Relaxed structures from a DFT study of these cases:
- the reaction HfBr3* + F* + HBr(g) → HfBr4* + HF(g) at a top Hf atom (originally bonded to already come out onto the surface, 6.3 Å from its site, and has 6 F) on fluorinated monoclinic HfO2(-111), with 18.3 F per nm²
- the reaction HfBr4* → Hf vacancy + HfBr4(g) at a top Hf atom (originally bonded to already come out onto the surface, 6.3 Å from its site, and has 6 F) on fluorinated monoclinic HfO2(-111), with 18.3 F per nm²
- the reaction Hf* + 4 F* → Hf vacancy + HfF4(g) at a top Hf atom (originally bonded to already come out onto the surface, 6.3 Å from its site, and has 6 F) on fluorinated monoclinic HfO2(-111), with 18.3 F per nm²
- the reaction Hf* + 4 F* + 4 HBr(g) → Hf vacancy + HfBr4(g) + 4 HF(g) at a top Hf atom (originally bonded to already come out onto the surface, 6.3 Å from its site, and has 6 F) on fluorinated monoclinic HfO2(-111), with 18.3 F per nm²
- the reaction HfBr3* + F* + SiBr4(g) → HfBr4* + SiFBr3(g) at a top Hf atom (originally bonded to already come out onto the surface, 6.3 Å from its site, and has 6 F) on fluorinated monoclinic HfO2(-111), with 18.3 F per nm²
- the reaction Hf* + 4 F* + 4 SiBr4(g) → Hf vacancy + HfBr4(g) + 4 SiFBr3(g) at a top Hf atom (originally bonded to already come out onto the surface, 6.3 Å from its site, and has 6 F) on fluorinated monoclinic HfO2(-111), with 18.3 F per nm²
- a top Hf atom (originally bonded to already come out onto the surface, 6.3 Å from its site, and has 6 F) carrying 3 Br (the surface has 3 F fewer) on fluorinated monoclinic HfO2(-111), with 18.3 F per nm²
- a top Hf atom (originally bonded to already come out onto the surface, 6.3 Å from its site, and has 6 F) carrying 4 Br (the surface has 4 F fewer) on fluorinated monoclinic HfO2(-111), with 18.3 F per nm²

They can include metastable forms and reference structures, such as a clean host or a free molecule. Learned potentials proposed many of the starting structures, and made any amorphous part.

A slab (Br4F44Hf36O48), relaxed in r2SCAN+rVV10 with the first 48 atoms held:
132
Lattice="11.8704 0 0 -4.9449 11.0328 0 0 0 30" pbc="T T F"
F 9.338 1.95 6.002
F 3.736 5.632 6
F -1.868 9.308 6
F 6.496 1.331 6.55
F 0.893 5.012 6.549
F 7.156 8.689 6.55
F 2.478 2.904 6.79
F 8.741 6.584 6.793
F 3.136 10.257 6.793
F -0.059 2.375 6.91
F 6.208 6.051 6.912
F 0.603 9.726 6.913
F 7.902 3.656 7.112
F 2.297 7.333 7.113
F -3.308 11.009 7.113
F 10.588 0.273 7.436
F 4.982 3.952 7.436
F -0.624 7.63 7.437
O 4.238 0.622 7.831
Hf 9.644 2.478 7.787
O -1.368 4.301 7.831
Hf 4.039 6.155 7.787
O 4.898 7.978 7.832
Hf -1.566 9.832 7.787
Hf 6.326 0.195 8.047
Hf 0.721 3.875 8.045
Hf 6.986 7.552 8.046
Hf 3.796 2.488 8.232
Hf -1.809 6.166 8.234
Hf 4.457 9.844 8.233
F 8.348 0.873 8.5
F 2.743 4.551 8.499
F -2.862 8.229 8.502
Hf 0.484 0.349 8.714
Hf 6.749 4.027 8.713
Hf 1.143 7.705 8.713
F 1.806 2.053 8.871
O 5.873 2.157 8.941
F 8.072 5.729 8.873
O 0.267 5.835 8.941
F 2.467 9.407 8.875
O 6.533 9.512 8.942
O -0.677 2.062 9.205
O 5.588 5.74 9.205
O -0.017 9.419 9.206
O 8.494 3.226 9.455
O 2.889 6.904 9.455
O -2.716 10.583 9.456
O 3.789 2.921 10.193
O -1.795 6.576 10.171
O 4.476 10.288 10.174
O 6.593 0.199 10.479
O 0.996 3.837 10.494
O 7.282 7.567 10.485
O 0.217 0.26 10.805
O 6.482 3.941 10.817
O 0.874 7.628 10.809
Hf 5.459 2.001 11.116
Hf -0.072 5.638 11.093
Hf 6.154 9.322 11.097
Hf -0.273 2.304 11.247
O 4.871 7.777 11.195
O 4.195 0.418 11.264
O -1.375 4.081 11.317
Hf 5.973 5.995 11.286
Hf 0.371 9.672 11.267
Hf 8.542 3.496 11.518
Hf 2.922 7.133 11.515
O -1.578 9.043 11.539
Hf -2.683 10.843 11.492
O 9.645 1.691 11.581
O 4.051 5.357 11.567
Hf 8.356 0.116 11.719
Hf -2.849 7.467 11.723
Hf 2.766 3.796 11.835
O 8.013 5.545 12.01
O 2.396 9.237 12.022
O 1.751 1.836 12.074
O 1.668 5.589 12.226
O 7.223 1.896 12.287
O -3.968 9.27 12.343
O -1.16 6.523 12.625
O 4.45 2.829 12.718
O 5.121 10.208 12.657
F -0.239 2.5 13.333
O 5.96 6.317 13.346
O 0.423 9.999 13.347
O 3.436 7.55 13.53
O 8.71 3.662 13.61
O -2.273 10.9 13.6
O 8.034 0.008 13.914
O -3.219 7.32 13.872
O 2.353 3.658 14.016
F 0.863 7.455 14.032
Hf 7.671 5.376 14.109
Hf 2.194 9.111 14.111
Hf 1.451 1.681 14.238
F 0.01 4.977 14.314
O 0.253 0.011 14.367
Hf 7.687 2.099 14.443
O 6.423 3.76 14.493
F 6.223 8.719 14.516
Hf -3.49 9.308 14.546
Hf -1.171 6.774 14.586
Hf 5.217 10.718 14.617
F 5.659 1.261 14.682
F 9.759 1.625 14.766
Hf 4.484 3.371 14.785
O -1.428 8.737 14.914
Hf -0.679 10.63 14.897
Hf 4.84 7.055 14.952
O 3.957 5.285 15.072
F 3.353 1.6 15.211
Hf 1.824 5.447 15.156
F 3.951 9.194 15.329
F 9.349 5.505 15.434
F 6.631 6.133 15.695
F 2.637 7.242 15.838
F 1.052 9.788 15.766
F 0.718 2.308 15.862
F -2.514 10.58 16.011
F 0.145 6.487 16.143
F 7.689 1.926 16.33
F 7.839 8.54 16.351
F 4.791 3.044 16.634
F 1.902 4.513 16.753
F 5.246 7.705 16.868
Br 5.681 10.822 17.22
Hf 6.745 8.379 18.266
Br 7.736 6.147 18.648
Br -3.363 9.79 19.29
Br 5.023 8.435 20.026

A slab (Br4F44Hf36O48), relaxed in r2SCAN+rVV10 with the first 48 atoms held:
132
Lattice="11.8704 0 0 -4.9449 11.0328 0 0 0 30" pbc="T T F"
F 9.338 1.95 6.002
F 3.736 5.632 6
F -1.868 9.308 6
F 6.496 1.331 6.55
F 0.893 5.012 6.549
F 7.156 8.689 6.55
F 2.478 2.904 6.79
F 8.741 6.584 6.793
F 3.136 10.257 6.793
F -0.059 2.375 6.91
F 6.208 6.051 6.912
F 0.603 9.726 6.913
F 7.902 3.656 7.112
F 2.297 7.333 7.113
F -3.308 11.009 7.113
F 10.588 0.273 7.436
F 4.982 3.952 7.436
F -0.624 7.63 7.437
O 4.238 0.622 7.831
Hf 9.644 2.478 7.787
O -1.368 4.301 7.831
Hf 4.039 6.155 7.787
O 4.898 7.978 7.832
Hf -1.566 9.832 7.787
Hf 6.326 0.195 8.047
Hf 0.721 3.875 8.045
Hf 6.986 7.552 8.046
Hf 3.796 2.488 8.232
Hf -1.809 6.166 8.234
Hf 4.457 9.844 8.233
F 8.348 0.873 8.5
F 2.743 4.551 8.499
F -2.862 8.229 8.502
Hf 0.484 0.349 8.714
Hf 6.749 4.027 8.713
Hf 1.143 7.705 8.713
F 1.806 2.053 8.871
O 5.873 2.157 8.941
F 8.072 5.729 8.873
O 0.267 5.835 8.941
F 2.467 9.407 8.875
O 6.533 9.512 8.942
O -0.677 2.062 9.205
O 5.588 5.74 9.205
O -0.017 9.419 9.206
O 8.494 3.226 9.455
O 2.889 6.904 9.455
O -2.716 10.583 9.456
O 3.78 2.893 10.174
O -1.805 6.598 10.171
O 4.467 10.267 10.181
O 6.589 0.173 10.439
O 0.96 3.817 10.466
O 7.287 7.576 10.519
O 0.223 0.262 10.81
O 6.488 3.936 10.813
O 0.855 7.641 10.788
Hf 5.497 1.972 11.05
Hf -0.109 5.638 11.089
Hf 6.157 9.33 11.108
Hf -0.303 2.298 11.246
O 4.886 7.774 11.219
Hf 0.357 9.658 11.224
O 4.213 0.423 11.302
O -1.4 4.074 11.338
Hf 5.973 5.991 11.299
Hf 8.521 3.475 11.549
O 4.042 5.364 11.515
Hf 2.917 7.135 11.506
Hf -2.672 10.863 11.541
O 9.627 1.675 11.565
O -1.561 9.064 11.6
Hf 8.351 0.097 11.743
Hf 2.729 3.839 11.764
Hf -2.855 7.472 11.759
O 8.015 5.551 12.036
O 2.337 9.228 12.049
O 1.723 1.849 12.099
O 1.661 5.604 12.108
O 7.196 1.841 12.273
O -3.952 9.314 12.373
O 4.516 2.934 12.598
O -1.185 6.518 12.625
O 5.109 10.208 12.659
F -0.272 2.524 13.342
O 5.903 6.158 13.383
F 0.419 10.088 13.364
O 3.485 7.499 13.519
O 8.578 3.59 13.619
O 2.665 0.025 13.689
O 2.432 3.642 13.883
O -3.217 7.34 13.891
F 0.752 7.641 13.886
O 3.048 10.961 13.926
Hf 7.695 5.353 14.141
Hf 2.244 9.016 14.137
Hf 1.425 1.713 14.21
F 0.144 5.088 14.239
O 0.191 0.091 14.417
Hf 7.521 2 14.532
Hf 4.529 3.172 14.529
F 6.183 8.696 14.523
Hf -1.114 6.861 14.585
Hf -3.488 9.357 14.575
Hf 5.172 10.655 14.645
O 5.501 1.34 14.702
F 9.679 1.558 14.738
O 6.407 3.771 14.714
Hf 4.768 6.849 15
O -1.457 8.826 14.957
O 3.951 5.042 15.303
Hf -0.694 10.795 15.317
F -2.431 5.49 15.368
F 3.901 9.103 15.387
F 3.187 1.841 15.5
Hf 1.789 5.04 15.505
F 0.87 3.002 15.698
F 6.672 6.163 15.707
F 2.545 7.015 15.714
F 1.084 9.662 15.687
F -2.732 10.685 16.034
F 0.153 6.389 16.161
F 7.725 1.813 16.405
F 7.806 8.534 16.355
F 5.177 7.601 16.871
F 4.5 0.122 17.139
Br 5.62 10.772 17.247
F 2.021 4.606 17.303
Hf 6.717 8.31 18.25
Br 7.728 6.082 18.634
Br -3.416 9.719 19.301
Br 4.985 8.34 20.002

A slab (Br4F44Hf36O48), relaxed in r2SCAN+rVV10 with the first 48 atoms held:
132
Lattice="11.8704 0 0 -4.9449 11.0328 0 0 0 30" pbc="T T F"
F 9.338 1.95 6.002
F 3.736 5.632 6
F -1.868 9.308 6
F 6.496 1.331 6.55
F 0.893 5.012 6.549
F 7.156 8.689 6.55
F 2.478 2.904 6.79
F 8.741 6.584 6.793
F 3.136 10.257 6.793
F -0.059 2.375 6.91
F 6.208 6.051 6.912
F 0.603 9.726 6.913
F 7.902 3.656 7.112
F 2.297 7.333 7.113
F -3.308 11.009 7.113
F 10.588 0.273 7.436
F 4.982 3.952 7.436
F -0.624 7.63 7.437
O 4.238 0.622 7.831
Hf 9.644 2.478 7.787
O -1.368 4.301 7.831
Hf 4.039 6.155 7.787
O 4.898 7.978 7.832
Hf -1.566 9.832 7.787
Hf 6.326 0.195 8.047
Hf 0.721 3.875 8.045
Hf 6.986 7.552 8.046
Hf 3.796 2.488 8.232
Hf -1.809 6.166 8.234
Hf 4.457 9.844 8.233
F 8.348 0.873 8.5
F 2.743 4.551 8.499
F -2.862 8.229 8.502
Hf 0.484 0.349 8.714
Hf 6.749 4.027 8.713
Hf 1.143 7.705 8.713
F 1.806 2.053 8.871
O 5.873 2.157 8.941
F 8.072 5.729 8.873
O 0.267 5.835 8.941
F 2.467 9.407 8.875
O 6.533 9.512 8.942
O -0.677 2.062 9.205
O 5.588 5.74 9.205
O -0.017 9.419 9.206
O 8.494 3.226 9.455
O 2.889 6.904 9.455
O -2.716 10.583 9.456
O 3.78 2.896 10.171
O -1.809 6.595 10.173
O 4.47 10.268 10.183
O 6.592 0.175 10.44
O 0.956 3.819 10.463
O 7.29 7.573 10.523
O 0.222 0.261 10.81
O 6.49 3.939 10.814
O 0.853 7.642 10.787
Hf 5.497 1.973 11.048
Hf -0.113 5.639 11.09
Hf 6.162 9.325 11.106
Hf -0.303 2.297 11.249
O 4.888 7.771 11.212
Hf 0.356 9.659 11.22
O 4.213 0.424 11.291
O -1.399 4.071 11.348
Hf 5.974 5.99 11.303
O 4.043 5.363 11.52
Hf 2.918 7.134 11.502
Hf -2.674 10.864 11.539
O 9.629 1.673 11.578
Hf 8.519 3.477 11.558
O -1.562 9.065 11.598
Hf 8.35 0.1 11.74
Hf 2.723 3.839 11.758
Hf -2.856 7.474 11.766
O 2.341 9.229 12.039
O 1.716 1.853 12.096
O 8.015 5.548 12.053
O 1.658 5.605 12.105
O 7.196 1.849 12.269
O -3.95 9.316 12.378
O 4.508 2.933 12.589
O -1.189 6.521 12.628
O 5.12 10.189 12.667
F 0.434 10.107 13.349
F -0.285 2.491 13.354
O 5.909 6.168 13.388
O 3.483 7.495 13.508
O 8.589 3.584 13.634
O 2.671 0.038 13.672
O 2.421 3.643 13.873
O -3.214 7.348 13.905
F 0.743 7.651 13.872
O 3.06 10.976 13.913
Hf 2.241 9.018 14.119
Hf 1.437 1.715 14.216
F 0.127 5.092 14.241
Hf 7.689 5.353 14.162
O 0.201 0.094 14.447
Hf 7.53 1.997 14.542
Hf 4.531 3.183 14.517
Hf -1.125 6.877 14.586
F 6.252 8.68 14.581
Hf -3.467 9.372 14.588
Hf 5.189 10.64 14.636
O 5.509 1.348 14.686
O 6.408 3.768 14.698
F 9.681 1.526 14.883
O -1.437 8.861 14.919
Hf 4.747 6.837 14.999
O 3.932 5.037 15.3
F 3.895 9.11 15.347
Hf -0.673 10.816 15.305
F -2.434 5.489 15.372
F 3.21 1.876 15.503
Hf 1.771 5.042 15.501
F 0.874 3.005 15.703
F 6.608 6.102 15.743
F 2.518 7.017 15.685
F 1.096 9.673 15.67
F -2.712 10.783 15.998
F 0.135 6.404 16.159
F 7.665 1.845 16.424
F 5.649 10.314 16.596
F 5.003 7.599 16.872
F 4.519 0.098 17.136
Br 8.1 8.321 17.061
F 1.992 4.64 17.308
Hf 5.663 9.036 18.359
Br 3.286 9.629 18.721
Br 6.831 10.873 19.527
Br 6.028 7.165 19.925
